Relaxed surfaces of HfMg3Be2B26 (P-1)

Miller indices refer to the conventional cell with roughly a = 8.1 Å, b = 6.0 Å, c = 7.5 Å, alpha = 66.6°, beta = 56.9°, gamma = 90.5°. A slab's termination, or an adsorbate's site, needn't be the most stable one. Unless it was free, the lattice is the bulk crystal's, which may come from another functional.

A (001) slab (104 B, 8 Be, 4 Hf and 12 Mg atoms), relaxed in r2SCAN+rVV10 with the first 48 atoms held:
128
Lattice="5.9991 0 0 0.1517 16.1619 0 0 0 25.9639" pbc="T T F"
B 4.529 4.457 11.044
B 4.605 12.538 11.044
B 1.572 4.474 11.061
B 3.063 5.528 11.103
B 6.05 6.77 11.134
B 1.527 7.799 11.066
B 4.6 7.824 11.065
B 1.648 12.555 11.061
B 3.139 13.609 11.103
B 6.126 14.851 11.134
B 1.603 15.88 11.066
B 4.675 15.905 11.065
B 6.023 5.058 11.659
B 3.091 7.264 11.684
B 6.099 13.139 11.659
B 3.167 15.345 11.684
B 0.008 0.303 11.952
B 0.084 8.384 11.952
Be 3.038 3.874 12.132
Be 3.114 11.955 12.132
Mg 5.996 3.001 12.864
Mg 6.072 11.082 12.864
Hf 1.558 6.155 12.982
Mg 4.557 6.155 12.982
Hf 1.634 14.236 12.982
Mg 4.633 14.236 12.982
Mg 3.043 1.228 13.1
Mg 3.119 9.309 13.1
Be 6.001 0.355 13.832
Be 6.077 8.436 13.832
B 3.032 3.926 14.012
B 3.108 12.007 14.012
B 6.024 5.045 14.28
B 3.092 7.251 14.305
B 6.1 13.126 14.28
B 3.168 15.332 14.305
B 3.065 5.54 14.83
B 3.141 13.621 14.83
B 1.589 4.51 14.898
B 4.515 4.486 14.899
B 6.052 6.781 14.861
B 1.544 7.836 14.903
B 4.586 7.853 14.919
B 1.665 12.591 14.898
B 4.591 12.567 14.899
B 6.128 14.862 14.861
B 1.62 15.917 14.903
B 4.662 15.933 14.919
Mg 1.556 2.048 7.32
Hf 4.515 2.009 7.627
Mg 5.959 5.119 8.101
Be 3.049 4.284 8.303
Mg 6.112 13.347 8.298
Be 3.111 12.408 8.461
B 6.136 16.023 8.512
B 2.971 0.977 8.792
B 0.074 3.069 8.837
B 0.076 7.935 8.762
B 3.083 9.136 9.024
B 0.106 11.162 9.042
B 0.095 9.527 9.294
B 3.096 10.773 9.324
B 1.49 0.406 9.404
B 4.549 0.42 9.412
B 0.028 1.417 9.366
B 3.027 2.684 9.394
B 4.492 3.696 9.439
B 1.564 8.489 9.385
B 4.604 8.501 9.382
B 1.642 11.815 9.406
B 4.569 11.808 9.395
B 1.559 3.722 9.45
B 2.109 5.422 9.564
B 3.974 5.434 9.576
B 1.022 6.793 9.602
B 5.098 6.801 9.629
B 2.175 13.558 9.595
B 4.07 13.561 9.603
B 1.091 14.935 9.616
B 5.193 14.936 9.634
B 5.157 9.477 10.841
B 0.938 1.399 10.884
B 5.086 1.399 10.907
B 2.091 2.745 10.93
B 1.019 9.472 10.851
B 2.151 10.839 10.878
B 4.054 10.842 10.869
B 3.983 2.754 10.955
B 0.949 1.484 15.034
B 5.056 1.475 15.009
B 2.102 2.829 15.08
B 3.953 2.829 15.057
B 5.136 9.549 15.095
B 1.041 9.551 15.086
B 2.173 10.919 15.113
B 4.034 10.913 15.123
B 2.101 5.456 16.348
B 3.998 5.455 16.33
B 4.093 13.589 16.335
B 1.017 6.833 16.369
B 5.121 6.829 16.361
B 2.17 13.598 16.361
B 1.083 14.969 16.4
B 5.217 14.956 16.388
B 1.481 0.507 16.514
B 4.547 0.533 16.525
B 6.012 1.544 16.57
B 3.012 2.812 16.598
B 1.55 3.822 16.56
B 4.49 3.808 16.552
B 1.55 8.575 16.558
B 4.621 8.582 16.569
B 0.096 9.617 16.64
B 1.628 11.901 16.579
B 4.587 11.889 16.582
B 3.097 10.864 16.67
B 3.086 9.229 16.922
B 0.109 11.254 16.94
B 2.966 1.16 17.127
B 0.068 3.252 17.172
B 3.116 12.455 17.202
B 3.055 4.368 17.452
Be 0.081 7.982 17.503
Mg 3.079 7.044 17.666
Be 6.141 16.107 17.661
Mg 3.232 15.271 17.863
Hf 4.524 2.219 18.336
Mg 1.484 2.181 18.643

A (001) slab (52 B, 4 Be, 2 Hf and 6 Mg atoms), relaxed in r2SCAN+rVV10 with the first 28 atoms held:
64
Lattice="5.9991 0 0 0.0759 8.081 0 0 0 25.8458" pbc="T T F"
B 0.937 1.397 10.869
B 5.086 1.401 10.873
B 2.075 2.756 10.905
B 3.985 2.761 10.907
B 4.529 4.457 11.044
B 1.572 4.474 11.061
B 3.063 5.528 11.103
B 6.05 6.77 11.134
B 1.527 7.799 11.066
B 4.6 7.824 11.065
B 6.023 5.058 11.659
B 3.091 7.264 11.684
B 0.008 0.303 11.952
Be 3.038 3.874 12.132
Mg 5.996 3.001 12.864
Hf 1.558 6.155 12.982
Mg 4.557 6.155 12.982
Mg 3.043 1.228 13.1
Be 6.001 0.355 13.832
B 3.032 3.926 14.012
B 6.024 5.045 14.28
B 3.092 7.251 14.305
B 3.065 5.54 14.83
B 1.589 4.51 14.898
B 4.515 4.486 14.899
B 6.052 6.781 14.861
B 1.544 7.836 14.903
B 4.586 7.853 14.919
Mg 1.516 1.929 7.307
Hf 4.508 1.995 7.617
Mg 6.014 5.227 8.093
Be 3.025 4.307 8.321
B 6.062 7.953 8.504
B 2.972 0.977 8.805
B 0.07 3.093 8.796
B 1.487 0.395 9.403
B 4.551 0.409 9.405
B 0.031 1.427 9.356
B 3.019 2.697 9.372
B 1.546 3.734 9.439
B 4.491 3.719 9.404
B 2.097 5.445 9.567
B 3.984 5.457 9.568
B 1.002 6.826 9.594
B 5.127 6.827 9.61
B 0.965 1.474 15.08
B 5.06 1.472 15.09
B 2.1 2.84 15.115
B 3.956 2.835 15.126
B 2.081 5.486 16.33
B 4.026 5.48 16.317
B 5.129 6.85 16.363
B 1.007 6.852 16.369
B 1.472 0.51 16.551
B 4.547 0.517 16.562
B 0.019 1.547 16.634
B 1.557 3.82 16.585
B 4.504 3.809 16.588
B 3.021 2.802 16.681
B 3.009 1.172 16.918
B 0.033 3.182 16.941
B 3.039 4.395 17.259
Be 0.081 8.003 17.519
Mg 3.078 7.114 17.639

A (001) slab (156 B, 12 Be, 6 Hf and 18 Mg atoms), relaxed in r2SCAN+rVV10 with the first 76 atoms held:
192
Lattice="5.9991 0 0 0.1517 16.1619 0 0 0 31.4459" pbc="T T F"
Be 3.038 3.874 12.132
Be 3.114 11.955 12.132
Mg 5.996 3.001 12.864
Mg 6.072 11.082 12.864
Hf 1.558 6.155 12.982
Mg 4.557 6.155 12.982
Hf 1.634 14.236 12.982
Mg 4.633 14.236 12.982
Mg 3.043 1.228 13.1
Mg 3.119 9.309 13.1
Be 6.001 0.355 13.832
Be 6.077 8.436 13.832
B 3.032 3.926 14.012
B 3.108 12.007 14.012
B 6.024 5.045 14.28
B 3.092 7.251 14.305
B 6.1 13.126 14.28
B 3.168 15.332 14.305
B 3.065 5.54 14.83
B 3.141 13.621 14.83
B 1.589 4.51 14.898
B 4.515 4.486 14.899
B 6.052 6.781 14.861
B 1.544 7.836 14.903
B 4.586 7.853 14.919
B 1.665 12.591 14.898
B 4.591 12.567 14.899
B 6.128 14.862 14.861
B 1.62 15.917 14.903
B 4.662 15.933 14.919
B 0.965 1.473 15.059
B 5.054 1.468 15.057
B 2.103 2.832 15.095
B 3.953 2.828 15.091
B 5.13 9.549 15.057
B 1.04 9.553 15.059
B 2.179 10.913 15.095
B 4.029 10.909 15.091
B 2.125 5.504 16.355
B 3.975 5.5 16.351
B 1.024 6.864 16.389
B 5.114 6.859 16.387
B 2.201 13.585 16.355
B 4.051 13.581 16.351
B 1.1 14.945 16.389
B 5.19 14.94 16.387
B 1.492 0.479 16.526
B 4.534 0.496 16.543
B 1.563 3.846 16.547
B 4.49 3.821 16.548
B 1.568 8.56 16.526
B 4.61 8.577 16.543
B 1.639 11.927 16.547
B 4.565 11.902 16.548
B 0.026 1.551 16.585
B 3.013 2.792 16.616
B 0.102 9.632 16.585
B 3.089 10.873 16.616
B 2.986 1.08 17.141
B 3.062 9.161 17.141
B 0.054 3.287 17.165
B 0.13 11.368 17.165
B 3.046 4.406 17.434
B 3.122 12.487 17.434
Be 0.078 7.977 17.614
Be 0.153 16.058 17.614
Mg 3.036 7.104 18.346
Mg 3.111 15.185 18.346
Mg 1.521 2.177 18.464
Hf 4.52 2.177 18.464
Mg 1.597 10.258 18.464
Hf 4.596 10.258 18.464
Mg 0.082 5.331 18.582
Mg 0.158 13.412 18.582
Be 3.04 4.458 19.314
Be 3.116 12.539 19.314
Mg 1.564 2.074 7.334
Hf 4.516 2.019 7.641
Mg 5.929 5.116 8.079
Be 3.06 4.289 8.309
Mg 6.106 13.381 8.312
Be 3.109 12.441 8.463
B 6.131 16.033 8.529
B 2.971 0.986 8.801
B 0.076 3.08 8.849
B 0.078 7.93 8.757
B 3.084 9.148 9.006
B 6.102 11.176 9.034
B 0.095 9.531 9.267
B 3.095 10.791 9.306
B 1.49 0.423 9.42
B 4.547 0.438 9.432
B 0.028 1.43 9.38
B 3.029 2.691 9.403
B 1.568 8.491 9.365
B 4.603 8.501 9.365
B 1.639 11.838 9.396
B 4.568 11.832 9.387
B 1.562 3.731 9.456
B 4.496 3.701 9.456
B 2.114 5.423 9.574
B 3.979 5.434 9.591
B 1.026 6.792 9.601
B 5.104 6.799 9.631
B 2.172 13.584 9.603
B 4.062 13.59 9.613
B 1.089 14.957 9.637
B 5.186 14.96 9.659
B 1.026 9.483 10.823
B 5.151 9.487 10.813
B 0.937 1.415 10.899
B 5.089 1.415 10.925
B 2.092 2.752 10.936
B 2.148 10.857 10.86
B 4.056 10.86 10.85
B 3.985 2.759 10.967
B 4.602 12.568 11.034
B 1.581 4.472 11.073
B 4.531 4.45 11.07
B 3.064 5.521 11.115
B 6.056 6.773 11.146
B 1.544 7.806 11.064
B 4.596 7.823 11.062
B 1.641 12.577 11.051
B 3.132 13.63 11.126
B 1.606 15.907 11.088
B 4.666 15.937 11.098
B 6.126 14.881 11.153
B 6.027 5.058 11.666
B 3.095 7.267 11.686
B 6.094 13.157 11.659
B 3.163 15.365 11.718
B 0.084 8.41 11.888
B 0.009 0.315 11.975
B 6.145 16.098 19.471
B 6.07 8.003 19.558
B 2.991 1.048 19.727
B 0.06 3.256 19.787
B 3.059 9.145 19.759
B 0.128 11.355 19.78
B 1.488 0.476 20.348
B 0.028 1.532 20.292
B 3.022 2.783 20.32
B 0.098 9.64 20.3
B 3.09 10.892 20.331
B 4.548 0.506 20.358
B 1.552 3.845 20.412
B 4.514 3.835 20.395
B 1.558 8.59 20.383
B 4.61 8.607 20.382
B 4.573 11.941 20.373
B 1.623 11.963 20.376
B 2.169 13.653 20.479
B 4.062 13.661 20.51
B 1.065 14.998 20.521
B 5.217 14.997 20.547
B 2.098 5.553 20.596
B 4.006 5.556 20.586
B 1.003 6.925 20.633
B 5.128 6.93 20.623
B 0.968 1.453 21.787
B 5.066 1.456 21.809
B 2.092 2.823 21.833
B 3.982 2.829 21.843
B 1.051 9.614 21.815
B 5.128 9.62 21.845
B 2.176 10.979 21.855
B 4.04 10.989 21.872
B 1.658 12.712 21.99
B 4.592 12.682 21.99
B 3.125 13.721 22.043
B 1.608 15.975 22.014
B 4.665 15.99 22.026
B 1.587 4.581 22.059
B 4.515 4.575 22.05
B 3.059 5.621 22.14
B 1.551 7.912 22.081
B 4.586 7.921 22.08
B 6.126 14.983 22.066
B 6.059 6.881 22.179
B 0.052 5.237 22.412
B 3.07 7.265 22.439
B 6.078 13.333 22.597
B 3.184 15.427 22.645
B 6.076 8.483 22.689
B 0.023 0.379 22.917
Be 3.045 3.972 22.983
Mg 0.048 3.032 23.134
Be 3.094 12.124 23.137
Mg 0.225 11.297 23.367
Hf 1.638 14.394 23.805
Mg 4.59 14.339 24.111
